Relaxed structures from a DFT study of these cases:
- a 2-atom Sn cluster on bare β-Mo2N(001)
- a single Sn adatom on bare β-Mo2N(001)
- a 3-atom Sn cluster on bare β-Mo2N(001)
- a 4-atom Sn cluster on bare β-Mo2N(001)
- a 5-atom Sn cluster on bare β-Mo2N(001)
- a 6-atom Sn cluster on bare β-Mo2N(001)

They can include metastable forms and reference structures, such as a clean host or a free molecule. Learned potentials proposed many of the starting structures, and made any amorphous part.

A slab (Mo64N32Sn), relaxed in PBEsol with the first 48 atoms held:
97
Lattice="12.0144 0 0 0 12.0144 0 0 0 24.9" pbc="T T F"
Mo 3.004 0 2
Mo 9.011 0 2
Mo 0 3.004 2
Mo 6.007 3.004 2
Mo 3.004 6.007 2
Mo 9.011 6.007 2
Mo 0 9.011 2
Mo 6.007 9.011 2
N 4.505 1.502 2.11
N 10.513 1.502 2.11
N 1.502 4.505 2.11
N 7.509 4.505 2.11
N 4.505 7.509 2.11
N 10.513 7.509 2.11
N 1.502 10.513 2.11
N 7.509 10.513 2.11
Mo 0 0 2.221
Mo 6.007 0 2.221
Mo 3.004 3.004 2.221
Mo 9.011 3.004 2.221
Mo 0 6.007 2.221
Mo 6.007 6.007 2.221
Mo 3.004 9.011 2.221
Mo 9.011 9.011 2.221
Mo 1.502 1.502 3.975
Mo 7.509 1.502 3.975
Mo 4.505 4.505 3.975
Mo 10.513 4.505 3.975
Mo 1.502 7.509 3.975
Mo 7.509 7.509 3.975
Mo 4.505 10.513 3.975
Mo 10.513 10.513 3.975
N 3.004 0 4.085
N 9.011 0 4.085
N 0 3.004 4.085
N 6.007 3.004 4.085
N 3.004 6.007 4.085
N 9.011 6.007 4.085
N 0 9.011 4.085
N 6.007 9.011 4.085
Mo 4.505 1.502 4.196
Mo 10.513 1.502 4.196
Mo 1.502 4.505 4.196
Mo 7.509 4.505 4.196
Mo 4.505 7.509 4.196
Mo 10.513 7.509 4.196
Mo 1.502 10.513 4.196
Mo 7.509 10.513 4.196
N 1.508 1.496 6.061
N 7.51 1.506 6.058
Mo 9.019 3.015 6.149
N 4.51 4.506 6.058
N 10.51 4.508 6.056
Mo 6.019 6.015 6.149
Mo 12.003 5.999 6.149
N 1.497 7.509 6.058
N 7.512 7.506 6.056
Mo 9.003 8.999 6.149
N 4.499 10.519 6.061
N 10.512 10.508 6.058
Mo 6.005 0.011 6.162
Mo 3.014 3.001 6.162
Mo 2.993 9.013 6.162
Mo 0.003 12.004 6.162
Mo 3.004 0 6.274
Mo 9.011 0 6.27
Mo 0.012 2.992 6.262
Mo 5.989 2.985 6.261
Mo 3.004 6.007 6.27
Mo 9.011 6.007 6.265
Mo 0.019 9.03 6.261
Mo 5.996 9.023 6.262
Mo 4.51 1.506 7.945
Mo 10.517 1.498 7.941
Mo 1.506 4.502 7.941
Mo 4.501 7.513 7.941
Mo 1.497 10.508 7.945
Mo 7.505 10.517 7.941
Mo 1.485 1.518 8.031
Mo 7.494 1.482 8.03
Mo 4.485 4.491 8.03
Mo 7.539 4.535 7.996
Mo 1.522 7.524 8.03
Mo 10.482 7.479 7.996
Mo 4.522 10.496 8.031
Mo 10.527 10.533 8.03
Mo 10.507 4.511 8.063
Mo 7.515 7.504 8.063
N 0.014 -0.001 8.328
N 5.993 0.001 8.329
N 9.02 2.945 8.268
N 3.004 2.989 8.329
N 0.059 5.998 8.268
N 5.948 6.017 8.268
N 3.003 9.025 8.328
N 9.002 9.07 8.268
Sn 9.011 6.007 9.909

A slab (Mo64N32Sn, net moment 0.2 μB), relaxed in r2SCAN+rVV10 with the first 48 atoms held:
97
Lattice="12.0144 0 0 0 12.0144 0 0 0 24.9" pbc="T T F"
Mo 3.004 0 2
Mo 9.011 0 2
Mo 0 3.004 2
Mo 6.007 3.004 2
Mo 3.004 6.007 2
Mo 9.011 6.007 2
Mo 0 9.011 2
Mo 6.007 9.011 2
N 4.505 1.502 2.11
N 10.513 1.502 2.11
N 1.502 4.505 2.11
N 7.509 4.505 2.11
N 4.505 7.509 2.11
N 10.513 7.509 2.11
N 1.502 10.513 2.11
N 7.509 10.513 2.11
Mo 0 0 2.221
Mo 6.007 0 2.221
Mo 3.004 3.004 2.221
Mo 9.011 3.004 2.221
Mo 0 6.007 2.221
Mo 6.007 6.007 2.221
Mo 3.004 9.011 2.221
Mo 9.011 9.011 2.221
Mo 1.502 1.502 3.975
Mo 7.509 1.502 3.975
Mo 4.505 4.505 3.975
Mo 10.513 4.505 3.975
Mo 1.502 7.509 3.975
Mo 7.509 7.509 3.975
Mo 4.505 10.513 3.975
Mo 10.513 10.513 3.975
N 3.004 0 4.085
N 9.011 0 4.085
N 0 3.004 4.085
N 6.007 3.004 4.085
N 3.004 6.007 4.085
N 9.011 6.007 4.085
N 0 9.011 4.085
N 6.007 9.011 4.085
Mo 4.505 1.502 4.196
Mo 10.513 1.502 4.196
Mo 1.502 4.505 4.196
Mo 7.509 4.505 4.196
Mo 4.505 7.509 4.196
Mo 10.513 7.509 4.196
Mo 1.502 10.513 4.196
Mo 7.509 10.513 4.196
N 1.506 1.492 6.076
N 7.508 1.505 6.071
N 4.509 4.504 6.072
N 10.508 4.505 6.068
N 1.493 7.504 6.072
N 7.508 7.505 6.068
N 4.495 10.517 6.076
N 10.508 10.504 6.072
Mo 6.004 0.014 6.183
Mo 3.018 3 6.183
Mo 9.019 3.018 6.162
Mo 6.022 6.015 6.162
Mo 11.999 5.997 6.162
Mo 2.989 9.013 6.183
Mo 9.001 8.995 6.161
Mo 0.003 11.999 6.183
Mo 0.011 2.988 6.292
Mo 5.981 2.978 6.292
Mo 3.001 6.005 6.3
Mo 9.009 6.005 6.297
Mo 0.022 9.033 6.292
Mo 5.991 9.022 6.292
Mo 3.001 12.012 6.309
Mo 9.008 12.012 6.3
Mo 4.508 1.504 7.966
Mo 10.514 1.501 7.959
Mo 1.5 4.5 7.959
Mo 7.543 4.539 8.026
Mo 4.505 7.511 7.959
Mo 10.476 7.473 8.024
Mo 1.496 10.507 7.966
Mo 7.504 10.511 7.959
Mo 1.476 1.524 8.062
Mo 7.485 1.472 8.059
Mo 4.476 4.481 8.059
Mo 10.497 4.52 8.093
Mo 1.53 7.531 8.059
Mo 7.524 7.493 8.093
Mo 4.528 10.487 8.062
Mo 10.534 10.541 8.059
N 9.015 2.937 8.296
N 0.065 6 8.296
N 5.941 6.012 8.296
N 9.004 9.076 8.296
N 0.017 0.002 8.379
N 2.999 2.983 8.379
N 3.006 9.028 8.379
N 5.987 12.01 8.379
Sn 9.01 6.007 9.973

A slab (Mo64N32Sn), relaxed in RPBE with the first 48 atoms held:
97
Lattice="12.0144 0 0 0 12.0144 0 0 0 24.9" pbc="T T F"
Mo 3.004 0 2
Mo 9.011 0 2
Mo 0 3.004 2
Mo 6.007 3.004 2
Mo 3.004 6.007 2
Mo 9.011 6.007 2
Mo 0 9.011 2
Mo 6.007 9.011 2
N 4.505 1.502 2.11
N 10.513 1.502 2.11
N 1.502 4.505 2.11
N 7.509 4.505 2.11
N 4.505 7.509 2.11
N 10.513 7.509 2.11
N 1.502 10.513 2.11
N 7.509 10.513 2.11
Mo 0 0 2.221
Mo 6.007 0 2.221
Mo 3.004 3.004 2.221
Mo 9.011 3.004 2.221
Mo 0 6.007 2.221
Mo 6.007 6.007 2.221
Mo 3.004 9.011 2.221
Mo 9.011 9.011 2.221
Mo 1.502 1.502 3.975
Mo 7.509 1.502 3.975
Mo 4.505 4.505 3.975
Mo 10.513 4.505 3.975
Mo 1.502 7.509 3.975
Mo 7.509 7.509 3.975
Mo 4.505 10.513 3.975
Mo 10.513 10.513 3.975
N 3.004 0 4.085
N 9.011 0 4.085
N 0 3.004 4.085
N 6.007 3.004 4.085
N 3.004 6.007 4.085
N 9.011 6.007 4.085
N 0 9.011 4.085
N 6.007 9.011 4.085
Mo 4.505 1.502 4.196
Mo 10.513 1.502 4.196
Mo 1.502 4.505 4.196
Mo 7.509 4.505 4.196
Mo 4.505 7.509 4.196
Mo 10.513 7.509 4.196
Mo 1.502 10.513 4.196
Mo 7.509 10.513 4.196
N 1.508 1.496 6.128
N 7.511 1.507 6.125
N 4.511 4.508 6.125
N 10.51 4.508 6.124
N 1.497 7.507 6.125
N 7.512 7.506 6.124
N 4.5 10.518 6.128
N 10.511 10.507 6.125
Mo 9.02 3.019 6.245
Mo 6.022 6.016 6.245
Mo 11.999 5.998 6.246
Mo 9.002 8.996 6.245
Mo 6.005 0.011 6.252
Mo 0.012 2.992 6.347
Mo 3.014 3.002 6.252
Mo 5.989 2.985 6.345
Mo 0.019 9.03 6.345
Mo 2.993 9.013 6.252
Mo 5.995 9.023 6.347
Mo 0.002 12.004 6.252
Mo 3.004 0 6.361
Mo 9.011 0 6.356
Mo 3.004 6.007 6.356
Mo 9.011 6.007 6.355
Mo 1.486 1.518 8.138
Mo 4.511 1.507 8.063
Mo 7.491 1.482 8.135
Mo 10.519 1.499 8.059
Mo 1.505 4.499 8.06
Mo 4.486 4.488 8.135
Mo 7.543 4.539 8.128
Mo 1.521 7.527 8.135
Mo 4.502 7.515 8.059
Mo 10.479 7.475 8.128
Mo 1.497 10.508 8.063
Mo 4.522 10.496 8.138
Mo 7.503 10.516 8.059
Mo 10.53 10.532 8.135
Mo 10.499 4.519 8.176
Mo 7.522 7.496 8.175
N 9.018 2.94 8.421
N 0.064 6 8.421
N 5.944 6.015 8.421
N 9.004 9.075 8.421
N 0.017 0 8.486
N 5.991 0 8.486
N 3.004 2.987 8.486
N 3.003 9.027 8.486
Sn 9.011 6.007 10.145

A slab (Mo64N32Sn2), relaxed in PBEsol with the first 48 atoms held:
98
Lattice="12.0144 0 0 0 12.0144 0 0 0 24.9" pbc="T T F"
Mo 3.004 0 2
Mo 9.011 0 2
Mo 0 3.004 2
Mo 6.007 3.004 2
Mo 3.004 6.007 2
Mo 9.011 6.007 2
Mo 0 9.011 2
Mo 6.007 9.011 2
N 4.505 1.502 2.11
N 10.513 1.502 2.11
N 1.502 4.505 2.11
N 7.509 4.505 2.11
N 4.505 7.509 2.11
N 10.513 7.509 2.11
N 1.502 10.513 2.11
N 7.509 10.513 2.11
Mo 0 0 2.221
Mo 6.007 0 2.221
Mo 3.004 3.004 2.221
Mo 9.011 3.004 2.221
Mo 0 6.007 2.221
Mo 6.007 6.007 2.221
Mo 3.004 9.011 2.221
Mo 9.011 9.011 2.221
Mo 1.502 1.502 3.975
Mo 7.509 1.502 3.975
Mo 4.505 4.505 3.975
Mo 10.513 4.505 3.975
Mo 1.502 7.509 3.975
Mo 7.509 7.509 3.975
Mo 4.505 10.513 3.975
Mo 10.513 10.513 3.975
N 3.004 0 4.085
N 9.011 0 4.085
N 0 3.004 4.085
N 6.007 3.004 4.085
N 3.004 6.007 4.085
N 9.011 6.007 4.085
N 0 9.011 4.085
N 6.007 9.011 4.085
Mo 4.505 1.502 4.196
Mo 10.513 1.502 4.196
Mo 1.502 4.505 4.196
Mo 7.509 4.505 4.196
Mo 4.505 7.509 4.196
Mo 10.513 7.509 4.196
Mo 1.502 10.513 4.196
Mo 7.509 10.513 4.196
N 7.506 1.506 6.049
N 4.51 4.502 6.049
N 10.508 4.508 6.049
N 7.512 7.504 6.049
N 1.509 1.497 6.056
Mo 9.012 3.002 6.126
Mo 6.005 6.009 6.126
N 1.494 7.513 6.056
N 4.501 10.52 6.056
N 10.517 10.505 6.056
Mo 6.012 0.02 6.155
Mo 3.023 3.009 6.155
Mo 5.972 2.969 6.248
Mo 9.045 6.042 6.248
Mo 11.994 6.002 6.155
Mo 2.992 9.022 6.157
Mo 9.005 8.991 6.155
Mo 0.011 12.004 6.157
Mo 0.014 2.999 6.258
Mo 2.99 6.011 6.258
Mo 0.009 9.02 6.266
Mo 6.002 9.025 6.258
Mo 2.994 12.005 6.266
Mo 9.015 12.001 6.258
Mo 10.524 1.49 7.93
Mo 1.502 4.505 7.941
Mo 4.493 7.521 7.93
Mo 1.502 10.512 7.939
Mo 7.509 10.512 7.941
Mo 1.466 1.499 8.025
Mo 4.526 1.523 8.002
Mo 7.509 4.504 8.007
Mo 1.536 7.512 8.024
Mo 10.49 7.487 8.001
Mo 4.502 10.477 8.024
Mo 10.515 10.547 8.024
Mo 7.473 1.494 8.059
Mo 4.498 4.471 8.06
Mo 10.521 4.54 8.059
Mo 7.542 7.517 8.06
N 9.08 2.933 8.205
N 5.936 6.077 8.206
N 2.95 2.997 8.281
N 0.053 6.014 8.282
N 2.986 9.027 8.338
N 9.017 9.064 8.282
N 0.017 11.998 8.337
N 6 11.96 8.281
Sn 6.047 3.044 9.905
Sn 8.969 5.966 9.904

A slab (Mo64N32Sn2), relaxed in PBEsol with the first 48 atoms held:
98
Lattice="12.0144 0 0 0 12.0144 0 0 0 24.9" pbc="T T F"
Mo 3.004 0 2
Mo 9.011 0 2
Mo 0 3.004 2
Mo 6.007 3.004 2
Mo 3.004 6.007 2
Mo 9.011 6.007 2
Mo 0 9.011 2
Mo 6.007 9.011 2
N 4.505 1.502 2.11
N 10.513 1.502 2.11
N 1.502 4.505 2.11
N 7.509 4.505 2.11
N 4.505 7.509 2.11
N 10.513 7.509 2.11
N 1.502 10.513 2.11
N 7.509 10.513 2.11
Mo 0 0 2.221
Mo 6.007 0 2.221
Mo 3.004 3.004 2.221
Mo 9.011 3.004 2.221
Mo 0 6.007 2.221
Mo 6.007 6.007 2.221
Mo 3.004 9.011 2.221
Mo 9.011 9.011 2.221
Mo 1.502 1.502 3.975
Mo 7.509 1.502 3.975
Mo 4.505 4.505 3.975
Mo 10.513 4.505 3.975
Mo 1.502 7.509 3.975
Mo 7.509 7.509 3.975
Mo 4.505 10.513 3.975
Mo 10.513 10.513 3.975
N 3.004 0 4.085
N 9.011 0 4.085
N 0 3.004 4.085
N 6.007 3.004 4.085
N 3.004 6.007 4.085
N 9.011 6.007 4.085
N 0 9.011 4.085
N 6.007 9.011 4.085
Mo 4.505 1.502 4.196
Mo 10.513 1.502 4.196
Mo 1.502 4.505 4.196
Mo 7.509 4.505 4.196
Mo 4.505 7.509 4.196
Mo 10.513 7.509 4.196
Mo 1.502 10.513 4.196
Mo 7.509 10.513 4.196
Mo 0.003 6.011 5.991
N 1.508 1.496 6.059
N 7.513 1.51 6.064
N 4.511 4.507 6.06
N 10.515 4.511 6.058
N 1.503 7.51 6.053
N 7.506 7.509 6.056
Mo 8.986 9.014 6.143
N 4.497 10.511 6.065
N 10.512 10.509 6.054
Mo 6.001 0.008 6.156
Mo 3.018 2.998 6.162
Mo 9.021 3.023 6.178
Mo 6.022 6.015 6.164
Mo 2.984 8.997 6.185
Mo 0.003 12.007 6.163
Mo 3.005 0.003 6.273
Mo 9.012 0 6.267
Mo 0.005 2.997 6.258
Mo 5.991 2.989 6.269
Mo 3.009 6.019 6.273
Mo 9 5.992 6.256
Mo 0.035 9.045 6.259
Mo 5.996 9.016 6.266
Mo 4.513 1.505 7.947
Mo 10.524 1.486 7.938
Mo 1.498 10.523 7.949
Mo 7.501 10.53 7.942
Mo 1.49 1.531 8.027
Mo 7.494 1.474 8.035
Mo 1.492 4.486 7.959
Mo 4.475 4.492 8.029
Mo 7.533 4.545 8.003
N 0.008 6.006 7.993
Mo 4.512 7.511 7.952
Mo 10.487 7.504 7.967
Mo 4.523 10.507 8.035
Mo 10.532 10.524 8.024
Mo 10.433 4.427 8.076
Mo 7.557 7.494 8.061
Mo 1.557 7.587 8.063
N 0.016 0.003 8.328
N 5.989 0.001 8.333
N 8.981 2.913 8.317
N 3.017 2.982 8.329
N 5.961 6.019 8.288
N 8.988 9.089 8.267
N 3.032 9.051 8.362
Sn 9.039 6.031 9.995
Sn 0.072 6.003 10.238

A slab (Mo64N32Sn2, net moment 0.6 μB), relaxed in r2SCAN+rVV10 with the first 48 atoms held:
98
Lattice="12.0144 0 0 0 12.0144 0 0 0 24.9" pbc="T T F"
Mo 3.004 0 2
Mo 9.011 0 2
Mo 0 3.004 2
Mo 6.007 3.004 2
Mo 3.004 6.007 2
Mo 9.011 6.007 2
Mo 0 9.011 2
Mo 6.007 9.011 2
N 4.505 1.502 2.11
N 10.513 1.502 2.11
N 1.502 4.505 2.11
N 7.509 4.505 2.11
N 4.505 7.509 2.11
N 10.513 7.509 2.11
N 1.502 10.513 2.11
N 7.509 10.513 2.11
Mo 0 0 2.221
Mo 6.007 0 2.221
Mo 3.004 3.004 2.221
Mo 9.011 3.004 2.221
Mo 0 6.007 2.221
Mo 6.007 6.007 2.221
Mo 3.004 9.011 2.221
Mo 9.011 9.011 2.221
Mo 1.502 1.502 3.975
Mo 7.509 1.502 3.975
Mo 4.505 4.505 3.975
Mo 10.513 4.505 3.975
Mo 1.502 7.509 3.975
Mo 7.509 7.509 3.975
Mo 4.505 10.513 3.975
Mo 10.513 10.513 3.975
N 3.004 0 4.085
N 9.011 0 4.085
N 0 3.004 4.085
N 6.007 3.004 4.085
N 3.004 6.007 4.085
N 9.011 6.007 4.085
N 0 9.011 4.085
N 6.007 9.011 4.085
Mo 4.505 1.502 4.196
Mo 10.513 1.502 4.196
Mo 1.502 4.505 4.196
Mo 7.509 4.505 4.196
Mo 4.505 7.509 4.196
Mo 10.513 7.509 4.196
Mo 1.502 10.513 4.196
Mo 7.509 10.513 4.196
Mo 0.002 6.012 5.952
N 1.506 1.492 6.075
N 7.515 1.512 6.085
N 4.512 4.506 6.075
N 10.524 4.516 6.083
N 1.495 7.5 6.076
N 7.503 7.51 6.067
Mo 8.985 9.012 6.147
N 4.49 10.507 6.085
N 10.509 10.505 6.067
Mo 5.997 0.01 6.178
Mo 3.022 2.995 6.179
Mo 9.023 3.031 6.203
Mo 6.026 6.019 6.185
Mo 2.979 8.993 6.21
Mo 0.001 12.003 6.186
Mo 3.007 0.006 6.31
Mo 0.007 2.998 6.29
Mo 5.985 2.982 6.304
Mo 3.008 6.018 6.308
Mo 8.997 5.988 6.289
Mo 5.992 9.015 6.298
Mo 0.044 9.053 6.291
Mo 9.01 12.012 6.299
Mo 4.512 1.506 7.972
Mo 10.52 1.482 7.956
Mo 1.478 4.494 7.973
Mo 7.532 4.549 8.03
N 12.013 6.006 7.977
Mo 4.514 7.506 7.973
Mo 10.486 7.498 7.983
Mo 1.498 10.525 7.965
Mo 7.507 10.529 7.959
Mo 1.486 1.545 8.057
Mo 7.486 1.46 8.069
Mo 10.407 4.407 8.114
Mo 4.465 4.484 8.059
Mo 7.562 7.478 8.089
Mo 1.573 7.612 8.1
Mo 4.536 10.504 8.068
Mo 10.546 10.529 8.052
N 5.952 6.013 8.329
N 8.988 9.095 8.285
N 0.021 0.013 8.379
N 8.961 2.893 8.366
N 3.013 2.982 8.376
N 3.047 9.065 8.417
N 5.985 12.012 8.388
Sn 9.059 6.045 10.047
Sn 0.089 6.008 10.232

A slab (Mo64N32Sn2), relaxed in RPBE with the first 48 atoms held:
98
Lattice="12.0144 0 0 0 12.0144 0 0 0 24.9" pbc="T T F"
Mo 3.004 0 2
Mo 9.011 0 2
Mo 0 3.004 2
Mo 6.007 3.004 2
Mo 3.004 6.007 2
Mo 9.011 6.007 2
Mo 0 9.011 2
Mo 6.007 9.011 2
N 4.505 1.502 2.11
N 10.513 1.502 2.11
N 1.502 4.505 2.11
N 7.509 4.505 2.11
N 4.505 7.509 2.11
N 10.513 7.509 2.11
N 1.502 10.513 2.11
N 7.509 10.513 2.11
Mo 0 0 2.221
Mo 6.007 0 2.221
Mo 3.004 3.004 2.221
Mo 9.011 3.004 2.221
Mo 0 6.007 2.221
Mo 6.007 6.007 2.221
Mo 3.004 9.011 2.221
Mo 9.011 9.011 2.221
Mo 1.502 1.502 3.975
Mo 7.509 1.502 3.975
Mo 4.505 4.505 3.975
Mo 10.513 4.505 3.975
Mo 1.502 7.509 3.975
Mo 7.509 7.509 3.975
Mo 4.505 10.513 3.975
Mo 10.513 10.513 3.975
N 3.004 0 4.085
N 9.011 0 4.085
N 0 3.004 4.085
N 6.007 3.004 4.085
N 3.004 6.007 4.085
N 9.011 6.007 4.085
N 0 9.011 4.085
N 6.007 9.011 4.085
Mo 4.505 1.502 4.196
Mo 10.513 1.502 4.196
Mo 1.502 4.505 4.196
Mo 7.509 4.505 4.196
Mo 4.505 7.509 4.196
Mo 10.513 7.509 4.196
Mo 1.502 10.513 4.196
Mo 7.509 10.513 4.196
N 1.507 1.497 6.128
N 7.514 1.511 6.138
N 4.513 4.509 6.13
N 10.514 4.508 6.117
Mo 0.002 6.011 6.082
N 1.504 7.511 6.115
N 7.504 7.511 6.128
N 4.495 10.51 6.138
N 10.509 10.51 6.123
Mo 6.001 0.008 6.25
Mo 3.017 3 6.25
Mo 8.988 9.009 6.24
Mo 0.008 3.001 6.347
Mo 9.023 3.03 6.273
Mo 6.025 6.017 6.264
Mo 9.004 6.001 6.344
Mo 0.029 9.043 6.344
Mo 2.981 8.995 6.275
Mo 0 12.008 6.255
Mo 3.005 0.001 6.361
Mo 9.012 0.003 6.355
Mo 5.992 2.99 6.355
Mo 3.007 6.013 6.362
Mo 5.993 9.016 6.356
Mo 1.492 1.53 8.135
Mo 4.512 1.506 8.065
Mo 7.488 1.476 8.145
Mo 10.522 1.492 8.057
Mo 1.489 4.486 8.081
Mo 4.477 4.489 8.137
Mo 7.538 4.543 8.126
N 0.004 6.009 8.126
Mo 4.511 7.511 8.069
Mo 10.481 7.499 8.099
Mo 1.496 10.521 8.064
Mo 4.525 10.51 8.146
Mo 7.502 10.528 8.061
Mo 10.537 10.526 8.131
Mo 10.435 4.453 8.185
Mo 7.559 7.483 8.175
Mo 1.551 7.582 8.168
N 5.958 6.016 8.444
N 8.991 9.092 8.421
N 0.016 0.008 8.486
N 5.987 0.003 8.496
N 8.983 2.917 8.467
N 3.015 2.983 8.485
N 3.029 9.051 8.514
Sn 9.034 6.035 10.256
Sn 0.081 5.967 10.459

A slab (Mo64N32Sn3), relaxed in PBEsol with the first 48 atoms held:
99
Lattice="12.0144 0 0 0 12.0144 0 0 0 24.9" pbc="T T F"
Mo 3.004 0 2
Mo 9.011 0 2
Mo 0 3.004 2
Mo 6.007 3.004 2
Mo 3.004 6.007 2
Mo 9.011 6.007 2
Mo 0 9.011 2
Mo 6.007 9.011 2
N 4.505 1.502 2.11
N 10.513 1.502 2.11
N 1.502 4.505 2.11
N 7.509 4.505 2.11
N 4.505 7.509 2.11
N 10.513 7.509 2.11
N 1.502 10.513 2.11
N 7.509 10.513 2.11
Mo 0 0 2.221
Mo 6.007 0 2.221
Mo 3.004 3.004 2.221
Mo 9.011 3.004 2.221
Mo 0 6.007 2.221
Mo 6.007 6.007 2.221
Mo 3.004 9.011 2.221
Mo 9.011 9.011 2.221
Mo 1.502 1.502 3.975
Mo 7.509 1.502 3.975
Mo 4.505 4.505 3.975
Mo 10.513 4.505 3.975
Mo 1.502 7.509 3.975
Mo 7.509 7.509 3.975
Mo 4.505 10.513 3.975
Mo 10.513 10.513 3.975
N 3.004 0 4.085
N 9.011 0 4.085
N 0 3.004 4.085
N 6.007 3.004 4.085
N 3.004 6.007 4.085
N 9.011 6.007 4.085
N 0 9.011 4.085
N 6.007 9.011 4.085
Mo 4.505 1.502 4.196
Mo 10.513 1.502 4.196
Mo 1.502 4.505 4.196
Mo 7.509 4.505 4.196
Mo 4.505 7.509 4.196
Mo 10.513 7.509 4.196
Mo 1.502 10.513 4.196
Mo 7.509 10.513 4.196
Mo -0.001 6.008 6.012
Mo 0 0 6.133
Mo 6.007 0.001 6.148
N 1.5 1.499 6.051
N 7.514 1.509 6.059
N 4.506 4.498 6.054
N 10.514 4.51 6.056
N 1.5 7.504 6.056
N 7.508 7.517 6.054
N 4.501 10.505 6.059
N 10.514 10.515 6.051
Mo 3.003 2.977 6.153
Mo 9.027 3.023 6.174
Mo 3.042 6.03 6.249
Mo 6.007 6.008 6.155
Mo 8.974 5.985 6.249
Mo 2.989 8.99 6.174
Mo 9.012 9.037 6.152
Mo 3.03 0.012 6.255
Mo 6.005 3.001 6.269
Mo 12.002 2.995 6.257
Mo 0.012 9.018 6.257
Mo 6.008 9.012 6.268
Mo 8.986 12.003 6.255
Mo 4.52 1.488 7.946
Mo 7.492 4.516 7.944
Mo 4.522 7.498 7.944
Mo 7.494 10.526 7.946
Mo 7.502 1.476 8.028
Mo 10.549 1.518 7.995
Mo 1.482 4.487 7.981
Mo 4.5 4.532 8.022
N 0 6.007 8.029
Mo 7.515 7.481 8.022
Mo 10.532 7.528 7.98
Mo 1.465 10.497 7.996
Mo 4.513 10.538 8.028
Mo 1.522 1.574 8.055
Mo 10.438 4.409 8.079
Mo 1.577 7.605 8.079
Mo 10.492 10.441 8.054
N 0 0 8.219
N 6.007 0 8.331
N 3.086 2.994 8.286
N 8.916 2.979 8.318
N 6.007 6.007 8.329
N 3.098 9.035 8.318
N 8.928 9.021 8.285
Sn 0.013 2.97 9.987
Sn 12.002 9.045 9.986
Sn 0.004 6.007 10.362

A slab (Mo64N32Sn3), relaxed in PBEsol with the first 48 atoms held:
99
Lattice="12.0144 0 0 0 12.0144 0 0 0 24.9" pbc="T T F"
Mo 3.004 0 2
Mo 9.011 0 2
Mo 0 3.004 2
Mo 6.007 3.004 2
Mo 3.004 6.007 2
Mo 9.011 6.007 2
Mo 0 9.011 2
Mo 6.007 9.011 2
N 4.505 1.502 2.11
N 10.513 1.502 2.11
N 1.502 4.505 2.11
N 7.509 4.505 2.11
N 4.505 7.509 2.11
N 10.513 7.509 2.11
N 1.502 10.513 2.11
N 7.509 10.513 2.11
Mo 0 0 2.221
Mo 6.007 0 2.221
Mo 3.004 3.004 2.221
Mo 9.011 3.004 2.221
Mo 0 6.007 2.221
Mo 6.007 6.007 2.221
Mo 3.004 9.011 2.221
Mo 9.011 9.011 2.221
Mo 1.502 1.502 3.975
Mo 7.509 1.502 3.975
Mo 4.505 4.505 3.975
Mo 10.513 4.505 3.975
Mo 1.502 7.509 3.975
Mo 7.509 7.509 3.975
Mo 4.505 10.513 3.975
Mo 10.513 10.513 3.975
N 3.004 0 4.085
N 9.011 0 4.085
N 0 3.004 4.085
N 6.007 3.004 4.085
N 3.004 6.007 4.085
N 9.011 6.007 4.085
N 0 9.011 4.085
N 6.007 9.011 4.085
Mo 4.505 1.502 4.196
Mo 10.513 1.502 4.196
Mo 1.502 4.505 4.196
Mo 7.509 4.505 4.196
Mo 4.505 7.509 4.196
Mo 10.513 7.509 4.196
Mo 1.502 10.513 4.196
Mo 7.509 10.513 4.196
N 4.506 4.509 6.048
Mo 6.011 6.004 5.971
N 7.506 7.508 6.048
N 1.513 1.504 6.062
N 7.506 1.504 6.054
Mo 9.023 2.991 6.121
N 10.511 4.509 6.054
N 1.493 7.514 6.059
N 4.501 10.521 6.059
N 10.511 10.501 6.062
Mo 6.012 0.023 6.172
Mo 3.034 3.012 6.177
Mo 5.962 2.963 6.247
Mo 11.992 6.003 6.172
Mo 9.052 6.052 6.246
Mo 2.996 9.018 6.162
Mo 9.003 8.981 6.177
Mo 0.015 12 6.153
Mo 0.014 3.006 6.265
Mo 2.99 6.004 6.261
Mo 0.016 9.023 6.271
Mo 6.01 9.024 6.261
Mo 2.991 11.999 6.271
Mo 9.008 12 6.265
Mo 10.536 1.478 7.928
Mo 1.489 4.511 7.949
Mo 1.502 10.512 7.95
Mo 7.502 10.524 7.949
Mo 1.469 1.496 8.029
Mo 4.54 1.518 8.013
Mo 7.508 4.506 7.965
N 5.999 6.016 7.974
Mo 1.546 7.512 8.028
Mo 4.519 7.496 7.959
Mo 10.496 7.474 8.013
Mo 4.503 10.469 8.027
Mo 10.519 10.546 8.029
Mo 7.475 1.539 8.062
Mo 4.433 4.409 8.068
Mo 10.475 4.541 8.062
Mo 7.606 7.582 8.068
N 9.095 2.92 8.206
N 2.925 2.964 8.325
N 0.048 6.007 8.303
N 2.987 9.028 8.332
N 9.051 9.089 8.325
N 0.021 11.994 8.342
N 6.008 11.967 8.303
Sn 6.059 3.061 10
Sn 8.954 5.956 10.001
Sn 5.889 6.125 10.338
